Relaxed point defects in AgAlTeS (Cc)

Each is one defect in a periodic cell, named by the atoms that it adds and removes. Nearby atoms may have rearranged, and its site needn't be the most stable one. Unless it was free, the lattice is the bulk crystal's, which may come from another functional.

Ag in place of one Te atom (Ag13Al12S12Te11, charge -1), relaxed in r2SCAN+rVV10:
48
Lattice="4.005 8.5352 -5.5543 -4.005 8.5352 5.5543 8.7496 -4.2676 5.5734" pbc="T T T"
Te 4.34 7.506 -4.062
Al 6.636 7.599 -2.765
Ag 1.964 7.052 -2.71
Al 1.964 11.691 -2.469
Te 6.631 5.326 -1.461
S 6.534 9.348 -1.366
S 2.061 13.779 -1.436
S 2.144 5.009 -1.245
Ag 2.383 9.503 -1.207
Al 4.56 9.119 -0.175
Al 8.809 5.231 -0.011
Al 0.338 13.864 0.035
Ag 0.007 1.388 0.089
Ag 4.315 5.523 0.088
Al 0.307 5.15 0.152
Te 0.588 7.617 1.054
Te 8.831 7.502 1.21
Te 4.677 11.481 1.242
Te 4.63 3.052 1.43
S 0.14 12.016 1.378
S 8.681 3.49 1.488
S -0.086 3.433 1.602
S 4.574 7.568 1.564
Ag -1.722 7.306 2.602
Al 2.638 7.58 2.722
Ag 2.313 11.452 2.663
Al 6.769 11.88 2.74
Ag 6.473 -1.322 2.766
Ag 2.108 2.898 2.757
Al 6.835 3.314 2.812
Al -1.655 11.86 2.779
Ag 6.676 7.204 2.909
Te 6.966 1.091 4.149
Te 2.585 5.381 4.129
S 2.393 9.366 4.159
Te -1.632 9.639 4.153
Te 6.888 9.717 4.196
S 6.635 13.641 4.196
S 6.618 5.03 4.271
Ag 8.782 6.397 4.719
Ag 4.606 1.465 5.533
Al 0.587 9.42 5.533
Al 4.766 5.21 5.559
Ag 0.164 5.392 5.555
Ag 4.486 9.89 5.588
Te 4.893 7.431 6.927
S 0.375 7.595 6.888
S 4.651 3.485 7.022

Ag in place of one Te atom (Ag13Al12S12Te11, charge -3), loosely relaxed in r2SCAN+rVV10:
48
Lattice="4.005 8.5352 -5.5543 -4.005 8.5352 5.5543 8.7496 -4.2676 5.5734" pbc="T T T"
Te 4.123 7.51 -3.913
Al 6.499 7.737 -2.796
Al 2.188 11.776 -2.553
Te 6.559 5.462 -1.563
Ag 2.761 9.606 -1.379
S 6.526 9.406 -1.291
S 2.047 13.783 -1.333
S 2.236 5.049 -1.23
Al 8.742 5.22 -0.148
Al 4.61 9.076 0.023
Ag -0.04 1.295 0.116
Al 0.378 5.161 0.122
Al 0.311 13.879 0.141
Ag 4.397 5.411 0.211
S 8.272 3.267 0.772
Te 8.855 7.529 1.119
Te 0.51 7.539 1.232
S 0.098 11.96 1.327
Te 4.666 11.468 1.369
S 0.032 3.439 1.537
Te 4.774 3.05 1.608
S 4.57 7.5 1.719
Ag 2.242 2.953 2.724
Ag -1.817 7.328 2.747
Ag 2.217 11.5 2.679
Ag 6.355 -1.156 2.78
Al 2.578 7.523 2.803
Al -1.619 11.918 2.778
Al 6.76 11.901 2.815
Al 7.518 3.518 2.931
Ag 6.769 7.087 2.957
Ag 9.132 5.559 3.195
Ag 10.036 3.047 3.628
S 2.275 9.36 4.12
Te 6.987 9.689 4.146
S 6.626 13.742 4.137
Te 7.018 1.188 4.171
Te -1.656 9.72 4.2
Te 2.529 5.374 4.271
S 6.593 5.059 4.432
Ag 4.514 9.515 5.301
Ag 4.623 1.586 5.467
Al 4.748 5.229 5.641
Al 0.552 9.553 5.611
Ag 0.119 5.393 5.675
S 0.273 7.679 6.891
Te 4.855 7.428 7.041
S 4.635 3.492 7.094

Ag in place of one Te atom (Ag13Al12S12Te11, charge -2, atomic moments summing to 0.4 μB), relaxed in r2SCAN+rVV10:
48
Lattice="4.005 8.5352 -5.5543 -4.005 8.5352 5.5543 8.7496 -4.2676 5.5734" pbc="T T T"
Te 4.324 7.476 -4.098
Al 6.603 7.593 -2.78
Ag 1.977 7.108 -2.655
Al 1.996 11.621 -2.437
Te 6.637 5.326 -1.467
S 2.065 13.751 -1.456
S 6.507 9.327 -1.364
S 2.148 5 -1.256
Ag 2.35 9.46 -1.186
Al 4.515 9.105 -0.168
Al 8.811 5.255 -0.005
Al 0.34 13.809 0.002
Ag 0.04 1.423 0.13
Ag 4.306 5.523 0.065
Al 0.33 5.201 0.16
Te 0.599 7.7 1.02
Te 8.842 7.51 1.235
Te 4.694 11.475 1.247
Te 4.627 3.046 1.415
S 0.147 12.009 1.407
S 8.668 3.481 1.452
S -0.068 3.485 1.598
S 4.575 7.544 1.578
Ag -1.684 7.276 2.589
Ag 2.109 2.881 2.749
Al 2.624 7.575 2.706
Ag 2.331 11.43 2.662
Ag 6.469 -1.295 2.784
Al 6.84 3.315 2.798
Al -1.648 11.875 2.786
Al 6.772 11.92 2.757
Ag 6.678 7.215 2.915
Te 2.573 5.378 4.128
Te -1.634 9.629 4.139
Te 6.964 1.116 4.16
S 2.397 9.344 4.17
Te 6.89 9.731 4.175
S 6.657 13.679 4.225
S 6.606 5.017 4.264
Ag 8.768 6.425 4.705
Ag 4.582 1.455 5.541
Al 0.578 9.408 5.525
Al 4.761 5.203 5.552
Ag 0.143 5.382 5.553
Ag 4.497 9.88 5.58
Te 4.891 7.421 6.931
S 0.366 7.591 6.894
S 4.659 3.49 7.027

Ag in place of one Al atom (Ag13Al11S12Te12, charge -2), loosely relaxed in r2SCAN+rVV10:
48
Lattice="4.005 8.5352 -5.5543 -4.005 8.5352 5.5543 8.7496 -4.2676 5.5734" pbc="T T T"
Te 4.337 7.51 -4.157
Al 6.54 7.65 -2.789
Ag 2.431 11.955 -2.842
S 2.196 5.195 -1.481
Te 6.595 5.366 -1.526
S 6.339 9.392 -1.364
Te 2.351 9.658 -1.312
S 2.171 13.814 -1.2
Al 0.449 5.139 -0.034
Al 8.745 5.247 -0.031
Ag 4.272 5.559 -0.025
Al 4.493 9.365 -0.006
Al 0.378 13.838 0.038
Ag 0.012 9.756 0.098
S 0.358 3.33 1.17
S 8.616 3.417 1.348
Te 8.828 7.377 1.33
Te 4.648 11.607 1.339
Te 4.676 3.16 1.388
Te 0.352 7.305 1.429
S 0.123 11.986 1.368
S 4.387 7.62 1.467
Ag 2.239 11.435 2.702
Ag 2.245 2.978 2.756
Ag 10.689 3.111 2.836
Al 6.87 3.344 2.789
Ag 6.53 7.191 2.772
Al 2.549 7.565 2.787
Al 6.797 11.828 2.768
Al -1.639 11.905 2.762
Ag 6.527 -1.24 2.854
Te -1.542 9.682 4.089
S 6.56 13.626 4.131
Te 6.94 1.174 4.203
S 6.652 5.102 4.23
Te 2.62 5.38 4.205
S 2.4 9.364 4.189
Te 6.93 9.648 4.161
Ag 8.714 -3.003 5.397
Ag 4.48 1.231 5.547
Ag 4.535 9.8 5.541
Al 4.827 5.172 5.57
Al 0.59 9.491 5.562
Ag 0.252 5.605 5.668
S 4.615 3.388 6.955
Te 4.897 7.379 6.952
S 0.399 7.761 7.021
Ag 6.652 2.94 8.403

Ag in place of one Al atom (Ag13Al11S12Te12, charge -1, atomic moments summing to 0.7 μB), loosely relaxed in r2SCAN+rVV10:
48
Lattice="4.005 8.5352 -5.5543 -4.005 8.5352 5.5543 8.7496 -4.2676 5.5734" pbc="T T T"
Te 4.345 7.525 -4.182
Al 6.548 7.642 -2.79
Ag 2.412 11.927 -2.825
S 2.197 5.191 -1.499
Te 6.597 5.375 -1.513
S 6.347 9.393 -1.365
Te 2.282 9.652 -1.267
S 2.175 13.799 -1.197
Al 0.437 5.137 -0.073
Al 8.757 5.217 -0.041
Ag 4.266 5.551 -0.034
Al 4.525 9.4 0.003
Al 0.355 13.827 0.03
Ag -0.072 9.743 0.148
S 0.352 3.366 1.211
Te 8.828 7.349 1.335
Te 4.651 11.626 1.347
Te 4.668 3.164 1.378
S 8.625 3.413 1.367
Te 0.395 7.319 1.392
S 4.382 7.63 1.433
S 0.137 11.981 1.369
Ag 6.514 7.193 2.748
Ag 2.246 11.449 2.725
Al -1.647 11.895 2.744
Ag 2.264 2.978 2.766
Ag 10.723 3.118 2.819
Al 6.856 3.341 2.783
Al 2.58 7.576 2.804
Al 6.815 11.829 2.773
Ag 6.523 -1.253 2.852
Te -1.554 9.672 4.088
S 6.581 13.624 4.142
Te 6.921 1.168 4.199
S 6.633 5.111 4.212
Te 2.617 5.381 4.198
S 2.398 9.374 4.189
Te 6.916 9.64 4.159
Ag 8.735 -2.954 5.406
Ag 4.473 1.22 5.56
Al 4.819 5.171 5.574
Al 0.59 9.49 5.566
Ag 4.529 9.804 5.552
Ag 0.258 5.611 5.671
Te 4.888 7.381 6.947
S 4.634 3.378 6.959
S 0.4 7.757 7.018
Ag 6.707 2.92 8.379

Al in place of one S atom (Ag12Al13S11Te12, charge +1), relaxed in r2SCAN+rVV10:
48
Lattice="4.005 8.5352 -5.5543 -4.005 8.5352 5.5543 8.7496 -4.2676 5.5734" pbc="T T T"
Te 4.397 7.778 -4.286
Al 6.535 7.64 -2.806
Al 2.296 11.858 -2.278
S 2.267 5.253 -1.752
Te 6.708 5.461 -1.403
S 6.37 9.333 -1.268
S 1.995 13.818 -1.192
Te 2.265 9.562 -1.037
Al 0.431 4.831 -0.567
Ag 4.223 5.571 -0.139
Ag 0.308 2.274 -0.007
Al 8.917 5.268 0.02
Al 0.203 13.947 0.145
Al 4.587 9.415 0.152
Te 4.608 3.157 1.24
S 8.606 3.43 1.336
Te 0.389 6.804 1.347
S 0.216 11.996 1.324
Te 9.066 7.4 1.532
S 4.448 7.562 1.46
Te 4.679 11.663 1.45
Al 0.386 4.003 1.977
Ag 10.776 3.268 2.648
Al -1.604 11.884 2.603
Ag 6.48 -1.363 2.75
Al 6.802 3.352 2.699
Al 2.58 7.498 2.722
Ag 6.599 7.279 2.85
Ag 2.264 11.558 2.817
Al 6.866 11.948 2.871
Ag 2.586 2.931 3.068
Te 6.822 1.129 4.038
Te -1.625 9.678 4.006
S 2.303 9.314 4.063
S 6.602 5.082 4.18
Te 6.835 9.722 4.21
Te 2.546 5.387 4.26
Al 0.527 9.424 5.478
Ag 4.375 9.83 5.479
Ag 4.516 1.18 5.626
Al 4.827 5.133 5.586
Ag 0.119 5.533 5.671
Ag 8.539 5.377 5.767
Te 4.874 7.386 6.864
S 4.614 3.359 6.962
S 0.363 7.715 6.958
Ag 6.745 2.98 8.284
S 2.792 5.194 9.851

Al in place of one S atom (Ag12Al13S11Te12, charge +3), loosely relaxed in r2SCAN+rVV10:
48
Lattice="4.005 8.5352 -5.5543 -4.005 8.5352 5.5543 8.7496 -4.2676 5.5734" pbc="T T T"
Te 4.331 7.405 -4.026
Al 6.614 7.582 -2.771
Ag 1.94 7.233 -2.634
Al 2.314 11.77 -2.57
S 2.352 5.059 -1.373
Te 6.71 5.391 -1.408
S 6.369 9.362 -1.375
S 1.962 13.703 -1.341
Te 2.285 9.558 -1.183
Al 8.871 5.142 0.02
Ag 4.405 5.686 0.02
Al 4.6 9.454 0.044
Al 0.193 13.782 0.1
Te 4.621 3.195 1.282
Te 4.621 11.729 1.26
S 8.661 3.366 1.431
Te 9.061 7.355 1.369
S 0.154 11.928 1.392
Te 0.371 7.137 1.532
S 4.523 7.703 1.471
Al 6.779 3.29 2.704
Al 2.697 7.758 2.745
Ag 2.288 11.571 2.729
Al 6.757 11.84 2.739
Al -1.679 11.869 2.687
Al 0.503 4.643 2.757
Ag 6.702 7.209 2.837
Ag 2.632 3.037 3.114
Te 6.853 1.083 4.113
Te -1.561 9.732 4.135
Te 6.837 9.655 4.145
S 6.581 13.652 4.085
S 6.58 5.044 4.154
Te 2.646 5.588 4.246
S 2.378 9.475 4.152
Al 9.208 1.719 4.78
Ag 0.117 5.616 5.375
Ag 8.534 5.656 5.532
Ag 4.469 9.839 5.523
Ag 4.438 1.178 5.568
Al 0.592 9.469 5.552
Al 4.924 5.124 5.673
S 4.577 3.303 6.918
Te 4.866 7.39 6.91
S 0.362 7.667 6.904
Ag 2.45 7.206 8.243
Ag 6.508 3.11 8.49
Ag 4.772 4.876 10.639

Al in place of one S atom (Ag12Al13S11Te12, charge -1), loosely relaxed in r2SCAN+rVV10:
48
Lattice="4.005 8.5352 -5.5543 -4.005 8.5352 5.5543 8.7496 -4.2676 5.5734" pbc="T T T"
Te 4.409 7.762 -4.297
Ag 2.067 7.564 -2.868
Al 6.548 7.686 -2.797
Al 2.222 11.942 -2.593
S 2.195 5.286 -1.678
Te 6.635 5.424 -1.484
S 6.472 9.278 -1.18
S 2.009 13.79 -1.235
Te 2.25 9.689 -1.118
Ag 4.19 5.584 -0.127
Al 8.813 5.288 -0.012
Al 4.567 9.424 0.052
Al 0.253 13.932 0.132
Ag -0.088 9.385 0.349
Te 4.67 3.218 1.292
S 8.649 3.467 1.346
S 0.21 11.988 1.312
Te 0.413 6.698 1.428
S 4.366 7.61 1.428
Te 4.681 11.654 1.397
Te 8.776 7.383 1.521
Al 0.453 3.653 1.889
Al 6.836 3.437 2.713
Al -1.56 11.956 2.66
Ag 6.517 -1.279 2.752
Ag -1.93 7.29 2.755
Al 2.567 7.418 2.788
Ag 2.28 11.486 2.776
Ag 2.482 2.806 2.929
Ag 6.402 7.252 2.921
Al 6.827 11.939 2.855
Te 6.797 1.216 4.021
Te -1.554 9.725 4.026
S 2.317 9.294 4.084
Te 6.848 9.737 4.221
S 6.673 13.732 4.241
S 6.686 5.113 4.28
Te 2.713 5.345 4.328
Al 9.078 0.467 5.067
Ag 8.9 -2.085 5.351
Al 0.574 9.491 5.535
Ag 4.374 9.884 5.485
Ag 0.195 5.546 5.569
Ag 4.639 1.279 5.736
Al 4.889 5.215 5.664
Te 4.943 7.473 6.918
S 0.366 7.72 6.94
S 4.653 3.443 7.06

Al in place of one S atom (Ag12Al13S11Te12, charge -3), relaxed in r2SCAN+rVV10:
48
Lattice="4.005 8.5352 -5.5543 -4.005 8.5352 5.5543 8.7496 -4.2676 5.5734" pbc="T T T"
Te 4.491 7.553 -4.502
Ag 2.219 7.523 -2.929
Al 6.51 7.677 -2.849
S 2.1 5.352 -1.605
Te 6.446 5.409 -1.53
Te 2.413 9.818 -1.428
S 2.208 13.56 -1.435
S 6.398 9.322 -1.301
Ag 4.093 5.482 -0.065
Al 8.575 5.232 -0.02
Al 4.515 9.347 -0.045
Ag 0.09 9.7 0.024
Al 0.48 13.725 -0.035
Al 0.545 4.754 0.238
Al 0.947 2.266 0.646
Te 4.649 11.577 1.316
S 0.157 11.933 1.338
S 8.618 3.431 1.382
Te 0.421 7.303 1.375
S 4.293 7.605 1.415
Te 4.647 3.183 1.484
Te 8.738 7.286 1.511
Al -0.596 3.436 2.527
Ag 2.02 3.145 2.737
Ag 2.276 11.469 2.73
Al 6.87 3.341 2.835
Ag -1.966 7.162 2.804
Ag 6.317 7.207 2.835
Al 2.513 7.622 2.826
Al 6.773 11.803 2.783
Al -1.584 12.034 2.772
Ag 6.534 -1.114 2.998
S 6.312 13.613 4.045
Te -1.489 9.736 4.06
S 2.449 9.415 4.248
Te 6.941 9.63 4.19
Te 6.989 1.251 4.331
S 6.641 5.128 4.27
Te 2.658 5.445 4.281
Ag 4.539 1.109 5.627
Ag 0.165 5.607 5.584
Al 0.621 9.533 5.601
Ag 4.584 9.773 5.646
Al 4.85 5.176 5.656
Ag 7.242 -1.907 5.933
S 4.626 3.376 7.026
Te 4.912 7.368 7.045
S 0.415 7.744 7

Al in place of one S atom (Ag12Al13S11Te12, charge +2, atomic moments summing to 0.5 μB), loosely relaxed in r2SCAN+rVV10:
48
Lattice="4.005 8.5352 -5.5543 -4.005 8.5352 5.5543 8.7496 -4.2676 5.5734" pbc="T T T"
Te 4.389 7.803 -4.298
Al 6.538 7.582 -2.825
Al 2.199 11.813 -2.379
S 2.258 5.259 -1.666
Te 6.669 5.414 -1.404
S 6.381 9.292 -1.303
S 1.911 13.789 -1.283
Te 2.251 9.534 -1.11
Al 0.487 4.938 -0.365
Ag 4.228 5.519 -0.088
Al 8.908 5.148 -0.049
Al 4.58 9.393 0.095
Al 0.143 13.988 0.119
Ag 0.876 2.533 0.641
Te 4.709 3.1 1.272
S 8.642 3.338 1.323
Te 4.636 11.666 1.331
Te 0.324 6.968 1.416
Te 9.035 7.318 1.436
S 4.456 7.562 1.438
S 0.183 12.094 1.389
Al 0.522 4.411 2.431
Ag 10.791 3.191 2.636
Al -1.675 11.91 2.632
Al 6.89 3.203 2.732
Al 2.598 7.572 2.694
Ag 2.3 11.553 2.78
Al 6.779 11.893 2.811
Ag 6.629 7.202 2.853
Ag 2.634 2.868 3.011
Te 6.897 0.966 4.091
S 6.583 4.976 4.144
S 2.271 9.344 4.051
Te -1.732 9.758 4.134
Te 2.563 5.411 4.199
Te 6.798 9.662 4.154
S 6.756 13.621 4.238
Ag 8.456 6.003 5.369
Ag 4.358 9.777 5.446
Ag 0.081 5.521 5.468
Al 0.512 9.393 5.488
Ag 4.537 1.126 5.567
Al 4.867 5.055 5.611
Te 4.841 7.336 6.837
S 4.563 3.277 6.927
S 0.351 7.635 6.911
Ag 2.442 7.068 8.283
Ag 6.608 3.089 8.371

Al in place of one S atom (Ag12Al13S11Te12, charge -2, atomic moments summing to 0.4 μB), loosely relaxed in r2SCAN+rVV10:
48
Lattice="4.005 8.5352 -5.5543 -4.005 8.5352 5.5543 8.7496 -4.2676 5.5734" pbc="T T T"
Te 4.525 7.534 -4.521
Al 6.522 7.663 -2.84
S 2.236 5.4 -1.752
Te 6.469 5.412 -1.504
S 2.238 13.54 -1.48
S 6.417 9.328 -1.31
Te 2.396 9.675 -1.348
Al 0.673 4.903 -0.09
Al 0.49 13.699 -0.069
Al 8.606 5.237 -0.021
Ag 4.116 5.438 -0.039
Al 4.57 9.323 -0.009
Ag 0.023 9.611 0.079
Al 0.911 2.51 0.683
S 8.579 3.409 1.343
Te 4.66 11.565 1.33
S 0.204 11.888 1.294
Te 0.417 7.196 1.402
S 4.309 7.573 1.428
Te 4.586 3.162 1.53
Te 8.735 7.278 1.552
Ag 10.916 3.31 2.464
Al -0.73 3.218 2.72
Ag 2.292 11.498 2.75
Al -1.55 12.002 2.702
Ag 1.921 3.23 2.83
Al 6.846 3.354 2.81
Al 2.529 7.597 2.835
Al 6.796 11.827 2.788
Ag -1.965 7.244 2.855
Ag 6.313 7.247 2.889
Ag 6.541 -1.142 2.977
S 6.378 13.627 4.092
S 2.39 9.412 4.223
Te 6.944 9.655 4.203
Te -1.581 9.794 4.158
Te 6.997 1.241 4.286
S 6.639 5.124 4.257
Te 2.653 5.459 4.329
Ag 4.55 1.089 5.645
Ag 0.141 5.592 5.614
Al 0.593 9.524 5.619
Ag 4.535 9.75 5.599
Al 4.863 5.156 5.661
Ag 7.227 -1.729 5.93
S 4.648 3.356 7.026
Te 4.924 7.366 7.022
S 0.423 7.725 7.006

Al in place of one S atom (Ag12Al13S11Te12, charge -4, atomic moments summing to 0.3 μB), relaxed in r2SCAN+rVV10:
48
Lattice="4.005 8.5352 -5.5543 -4.005 8.5352 5.5543 8.7496 -4.2676 5.5734" pbc="T T T"
Te 4.475 7.566 -4.531
Ag 2.201 7.498 -2.933
Al 6.487 7.728 -2.886
S 2.085 5.368 -1.571
Te 6.46 5.421 -1.576
Te 2.379 9.81 -1.468
S 2.205 13.54 -1.395
S 6.386 9.319 -1.29
Al 8.587 5.227 -0.061
Ag 4.122 5.51 -0.081
Al 4.478 9.375 -0.067
Al 0.458 13.709 -0.007
Ag 0.114 9.722 0.089
Al 0.526 4.667 0.29
Al 1.009 2.162 0.659
Te 4.628 11.595 1.307
S 8.609 3.443 1.361
Te 0.418 7.31 1.375
S 4.279 7.636 1.405
S 0.12 11.936 1.376
Te 4.624 3.212 1.481
Te 8.741 7.28 1.461
Al -0.532 3.455 2.566
Ag 2.25 11.438 2.749
Ag 2.009 3.075 2.79
Al 6.859 3.354 2.813
Ag -1.969 7.108 2.811
Ag 6.326 7.18 2.794
Al 2.495 7.661 2.824
Al 6.761 11.785 2.768
Al -1.619 12.033 2.84
Ag 6.547 -1.128 3.032
Te -1.486 9.693 4.033
S 6.353 13.586 4.059
Te 6.942 9.602 4.157
Te 6.993 1.271 4.307
S 6.658 5.13 4.265
Te 2.678 5.462 4.252
S 2.448 9.424 4.282
Ag 4.547 1.132 5.619
Al 4.859 5.198 5.644
Ag 0.197 5.628 5.58
Al 0.592 9.542 5.614
Ag 4.607 9.767 5.661
Ag 7.311 -1.799 5.902
S 4.621 3.39 7.016
S 0.417 7.753 7.008
Te 4.91 7.366 7.055

Al in place of one Te atom (Ag12Al13S12Te11, charge +3), loosely relaxed in r2SCAN+rVV10:
48
Lattice="4.005 8.5352 -5.5543 -4.005 8.5352 5.5543 8.7496 -4.2676 5.5734" pbc="T T T"
Te 4.428 7.52 -4.112
Al 6.654 7.573 -2.702
S 2.287 5.092 -1.486
Te 6.667 5.309 -1.452
S 6.617 9.355 -1.251
S 2.142 13.571 -1.313
Al 8.829 5.111 -0.073
Al 0.521 5.19 -0.115
Ag 0.108 1.393 -0.019
Ag 4.359 5.315 -0.002
Al 0.304 13.822 0.009
Al 5.257 9.32 0.502
Te 0.464 7.424 1.283
S 4.224 7.531 1.252
S 0.181 11.931 1.287
S 0.121 3.532 1.375
Te 4.627 11.628 1.362
Te 4.533 3.016 1.462
S 8.587 3.457 1.519
Te 8.927 7.121 1.68
Ag 10.766 2.925 2.694
Ag -1.878 7.122 2.685
Ag 6.279 7.489 2.705
Ag 2.199 11.413 2.734
Al -1.612 11.789 2.704
Ag 6.488 -1.29 2.822
Al 6.699 3.349 2.845
Al 6.826 11.943 2.799
Ag 2.136 2.925 2.904
Al 2.576 7.623 2.86
Al 10.174 5.306 3.495
S 6.555 5.226 4.123
Te 2.622 5.381 4.148
Te -1.574 9.572 4.09
Te 6.962 1.109 4.217
S 2.431 9.405 4.232
Te 6.859 9.746 4.188
S 6.693 13.683 4.246
Ag 8.65 5.519 5.547
Ag 0.252 5.584 5.506
Al 4.791 5.221 5.591
Al 0.589 9.388 5.571
Ag 4.511 9.816 5.665
Ag 4.754 1.117 5.859
S 4.647 3.416 6.99
Te 4.881 7.399 6.989
S 0.403 7.616 6.983
Al 6.95 0.229 7.63

Al in place of one Te atom (Ag12Al13S12Te11, charge -1), relaxed in r2SCAN+rVV10:
48
Lattice="4.005 8.5352 -5.5543 -4.005 8.5352 5.5543 8.7496 -4.2676 5.5734" pbc="T T T"
Te 4.269 7.546 -3.992
Al 6.592 7.702 -2.731
Al 2.367 11.802 -2.61
Al 2.619 9.535 -1.504
S 2.167 5.141 -1.411
Te 6.631 5.441 -1.447
S 6.546 9.429 -1.297
S 2.063 13.702 -1.264
Al 0.388 5.244 0.006
Al 8.802 5.251 -0.012
Ag 4.26 5.585 0.016
Al 4.621 9.294 -0.026
Ag -0.037 1.368 0.059
Al 0.288 13.811 0.14
S 8.532 3.373 1.233
S 0.13 11.917 1.344
Te 4.581 3.119 1.358
S 0.111 3.509 1.42
Te 0.41 7.434 1.448
Te 8.945 7.42 1.407
Te 4.665 11.567 1.368
S 4.516 7.603 1.552
Al 6.804 3.351 2.707
Ag 2.245 11.542 2.705
Ag 6.463 -1.234 2.766
Ag 2.184 2.969 2.799
Al 2.638 7.58 2.805
Al -1.627 11.888 2.754
Al 6.803 11.911 2.801
Ag 10.509 3.154 2.947
Ag -1.988 7.231 2.859
Ag 6.649 7.3 2.901
Te 6.954 1.174 4.13
S 2.333 9.4 4.143
S 6.571 5.091 4.153
Te 2.614 5.392 4.217
Te -1.666 9.69 4.163
Te 6.911 9.748 4.228
S 6.623 13.712 4.181
Ag 8.99 4.664 4.661
Al 0.539 9.458 5.532
Ag 4.447 9.718 5.479
Ag 4.644 1.298 5.63
Al 4.815 5.174 5.595
Ag 0.203 5.472 5.619
S 0.337 7.675 6.928
S 4.646 3.425 7.021
Te 4.898 7.388 6.954

Al in place of one Te atom (Ag12Al13S12Te11, charge -3), relaxed in r2SCAN+rVV10:
48
Lattice="4.005 8.5352 -5.5543 -4.005 8.5352 5.5543 8.7496 -4.2676 5.5734" pbc="T T T"
Te 4.342 7.372 -4.142
Al 6.531 7.634 -2.758
Al 2.366 11.596 -2.475
S 2.148 5.115 -1.395
Te 6.623 5.402 -1.405
Al 2.326 9.373 -1.441
S 2.147 13.708 -1.441
S 6.377 9.347 -1.305
Al 8.814 5.227 0.01
Al 0.377 5.289 0.032
Ag 4.223 5.611 0.049
Al 4.361 9.32 -0.049
Al 0.438 13.695 0.019
Ag 0.003 1.355 0.179
Te 0.497 7.636 1.174
S 8.517 3.345 1.255
Te 4.567 3.1 1.385
S 0.09 3.551 1.406
Te 8.974 7.404 1.362
Te 4.714 11.582 1.383
S 0.157 11.958 1.487
S 4.522 7.621 1.592
Al 6.806 3.32 2.746
Ag -1.773 7.246 2.671
Al 2.579 7.549 2.735
Ag 6.516 -1.283 2.809
Ag 2.112 2.89 2.791
Ag 2.335 11.48 2.791
Al -1.649 11.864 2.827
Al 6.846 11.881 2.813
Ag 10.55 3.081 2.87
Ag 6.71 7.176 2.892
Te 6.918 1.148 4.156
S 6.625 5.009 4.238
Te 2.571 5.364 4.177
S 2.337 9.32 4.185
Te -1.665 9.623 4.184
Te 6.96 9.672 4.203
S 6.661 13.663 4.228
Ag 9.007 6.339 4.827
Al 4.793 5.13 5.541
Ag 4.501 9.712 5.48
Ag 4.506 1.261 5.556
Ag 0.155 5.468 5.616
Al 0.539 9.423 5.563
Te 4.916 7.341 6.935
S 4.67 3.393 6.997
S 0.363 7.653 6.983

Al in place of one Te atom (Ag12Al13S12Te11, charge +2, atomic moments summing to 0.5 μB), loosely relaxed in r2SCAN+rVV10:
48
Lattice="4.005 8.5352 -5.5543 -4.005 8.5352 5.5543 8.7496 -4.2676 5.5734" pbc="T T T"
Te 4.43 7.505 -4.111
Al 6.653 7.581 -2.703
S 2.23 5.113 -1.472
Te 6.673 5.298 -1.483
S 6.647 9.355 -1.249
S 2.172 13.41 -1.193
Al 8.815 5.086 -0.059
Al 0.455 5.212 -0.094
Ag 4.341 5.333 -0.061
Ag 0.07 1.414 0.027
Al 0.337 13.792 0.04
Al 5.333 9.278 0.544
Te 0.469 7.463 1.272
S 4.245 7.509 1.262
S 0.135 11.921 1.338
Te 4.525 3.05 1.446
S 0.065 3.551 1.394
Te 4.649 11.59 1.357
S 8.594 3.397 1.471
Te 8.938 7.06 1.681
Ag 10.775 2.989 2.742
Ag 6.332 7.491 2.665
Ag 2.21 11.391 2.696
Al -1.654 11.801 2.742
Ag 6.49 -1.326 2.809
Al 6.718 3.347 2.806
Ag -1.862 7.126 2.785
Al 2.565 7.612 2.839
Al 6.838 11.947 2.792
Ag 2.099 2.905 2.858
Al 10.212 5.359 3.502
Te 6.965 1.12 4.123
S 6.545 5.223 4.097
Te 2.607 5.372 4.131
Te -1.604 9.592 4.132
S 2.42 9.394 4.221
Te 6.908 9.742 4.175
S 6.681 13.67 4.251
Ag 8.648 5.539 5.524
Ag 0.258 5.605 5.526
Al 4.785 5.218 5.564
Al 0.58 9.415 5.569
Ag 4.533 9.78 5.613
Ag 4.823 1.181 5.847
S 4.65 3.466 6.997
Te 4.875 7.392 6.963
S 0.404 7.642 6.984
Al 6.888 0.325 7.667

Al in place of one Te atom (Ag12Al13S12Te11, charge -2, atomic moments summing to 0.3 μB), loosely relaxed in r2SCAN+rVV10:
48
Lattice="4.005 8.5352 -5.5543 -4.005 8.5352 5.5543 8.7496 -4.2676 5.5734" pbc="T T T"
Te 4.265 7.432 -4.008
Al 6.551 7.688 -2.744
Al 2.406 11.769 -2.601
Te 6.636 5.421 -1.456
S 2.179 5.167 -1.448
Al 2.543 9.623 -1.405
S 2.103 13.733 -1.359
S 6.505 9.405 -1.291
Al 0.416 5.23 -0.011
Al 8.808 5.249 -0.013
Ag 4.259 5.568 0.013
Al 4.544 9.298 -0.023
Ag -0.025 1.285 0.121
Al 0.377 13.773 0.099
S 8.533 3.364 1.219
S 0.127 11.876 1.31
Te 4.601 3.11 1.383
S 0.134 3.488 1.377
Te 0.419 7.418 1.416
Te 8.964 7.413 1.398
Te 4.705 11.566 1.4
S 4.511 7.589 1.556
Al 6.843 3.357 2.732
Ag 2.24 11.52 2.675
Al -1.607 11.902 2.745
Ag 6.462 -1.228 2.771
Ag 2.175 2.948 2.803
Ag -1.962 7.3 2.822
Al 2.622 7.569 2.788
Al 6.827 11.913 2.826
Ag 6.666 7.308 2.881
Ag 10.449 3.271 3.013
Te 6.958 1.178 4.145
S 6.525 5.102 4.146
S 2.335 9.384 4.145
Te 2.579 5.389 4.217
Te -1.658 9.71 4.179
Te 6.946 9.734 4.234
S 6.645 13.722 4.197
Ag 8.937 4.879 4.741
Al 0.547 9.454 5.543
Ag 4.47 9.714 5.459
Ag 4.612 1.28 5.61
Al 4.783 5.17 5.589
Ag 0.167 5.45 5.636
S 0.33 7.672 6.938
S 4.65 3.418 7.011
Te 4.9 7.382 6.955
